Relaxed structures: Zn0.125Cd0.875Se/CdS0.3125Se0.6875 on GaSb(110)

Each layer is strained to the substrate's lattice, and an alloy is one quasirandom cell.

A superlattice of the two layers (Cd60S10Se54Zn4), relaxed in r2SCAN:
128
Lattice="8.6394 0 0 0 12.218 0 0 0 33.8339" pbc="T T T"
Se 6.479 4.602 1.014
Se 2.05 10.808 1.042
Zn 0.009 0.005 1.055
Se 2.164 4.596 1.102
Cd 0.002 6.117 1.086
Cd 4.32 6.134 1.056
Se 6.605 10.805 1.087
Cd 4.331 12.202 1.054
Se 0.008 1.445 3.069
Cd 6.51 3.017 3.129
Se 4.321 1.543 3.183
Cd 2.136 3.028 3.233
Se 0.005 7.649 3.234
Se 4.318 7.677 3.209
Cd 2.145 9.206 3.157
Cd 6.498 9.209 3.216
Cd 0.024 0.067 5.347
Se 6.484 4.554 5.292
Cd 4.293 6.068 5.34
Se 2.161 10.731 5.316
Cd 4.3 0.056 5.359
Cd 0.024 6.055 5.35
Se 6.482 10.778 5.353
Se 2.151 4.466 5.474
Se 0 7.66 7.448
Se 4.322 7.693 7.449
Se 4.21 1.664 7.46
Zn 2.149 3.034 7.499
Cd 6.51 3.02 7.455
Cd 2.143 9.204 7.467
Cd 6.499 9.213 7.482
Se 0.122 1.569 7.554
Cd 4.309 0.026 9.542
Zn 0.03 0.061 9.532
Se 2.164 4.505 9.483
Se 6.477 4.601 9.573
Cd 0.027 6.077 9.557
Cd 4.293 6.095 9.556
Se 2.046 10.833 9.558
Se 6.606 10.874 9.551
Se 0.007 1.447 11.573
Se 4.323 1.535 11.706
Cd 2.14 3.019 11.69
Cd 6.509 3.011 11.682
Se 0.008 7.657 11.68
Se 4.32 7.699 11.672
Cd 2.143 9.225 11.667
Cd 6.506 9.24 11.659
Cd 0.021 0.067 13.848
Se 6.48 4.58 13.812
Cd 0.026 6.069 13.796
Cd 4.294 6.086 13.789
Se 2.159 10.719 13.848
Se 6.484 10.757 13.842
Cd 4.302 0.051 13.886
Se 2.159 4.492 13.908
Se 8.637 7.599 15.942
Cd 6.478 9.128 15.924
Se 0.116 1.695 15.958
Se 4.199 1.705 15.955
Zn 2.159 3.128 15.987
Cd 6.476 3.1 16.012
Se 4.318 7.59 15.972
Cd 2.158 9.125 15.954
S 2.161 4.489 17.906
Cd 4.297 0.028 18.008
Cd 0.02 5.923 17.992
Se 6.481 10.747 18.018
Cd 0.012 0.069 18.073
S 6.475 4.579 18.094
Cd 4.296 5.955 18.069
Se 2.148 10.706 18.073
Cd 2.097 3.022 20.019
Se 4.331 1.597 20.132
S 8.623 1.584 20.135
S 4.325 7.554 20.087
Se 8.632 7.574 20.07
Cd 2.224 9.025 20.13
Cd 6.414 9.054 20.065
Cd 6.538 3.076 20.164
Cd 8.635 0.028 22.173
Se 2.16 4.585 22.166
S 6.472 4.585 22.231
Cd 8.576 6.032 22.212
Cd 4.376 6.064 22.168
Se 2.15 10.678 22.207
Se 6.485 10.67 22.18
Cd 4.319 12.2 22.225
Se 4.329 1.579 24.334
Se 8.623 1.565 24.35
Cd 6.476 3.138 24.344
Se 8.629 7.581 24.347
Cd 2.153 9.113 24.34
Cd 6.479 9.127 24.331
Cd 2.156 3.093 24.361
Se 4.322 7.574 24.352
S 2.159 4.577 26.446
Cd 8.637 5.962 26.441
Cd 4.318 12.201 26.44
Cd 8.631 0.029 26.525
S 6.474 4.582 26.457
Cd 4.316 5.993 26.498
Se 2.148 10.683 26.473
Se 6.482 10.684 26.465
Se 4.325 1.605 28.526
Cd 2.093 3.044 28.494
Cd 6.534 3.086 28.533
S 4.326 7.542 28.543
Se 8.632 7.569 28.542
Cd 2.226 9.015 28.542
Cd 6.412 9.03 28.536
S 8.622 1.591 28.559
Cd 8.638 0.034 30.597
S 6.479 4.565 30.631
Cd 4.379 6.055 30.635
Se 2.151 10.695 30.594
Se 6.485 10.693 30.604
Cd 4.317 12.208 30.618
Se 2.159 4.567 30.668
Cd 8.579 6.021 30.685
Cd 6.509 3.056 32.699
Se 4.329 7.684 32.744
Se 4.336 1.541 32.755
Cd 2.134 3.004 32.812
Se 8.63 7.644 32.771
Cd 2.137 9.193 32.768
Cd 6.502 9.218 32.8
Se 8.626 1.44 32.865
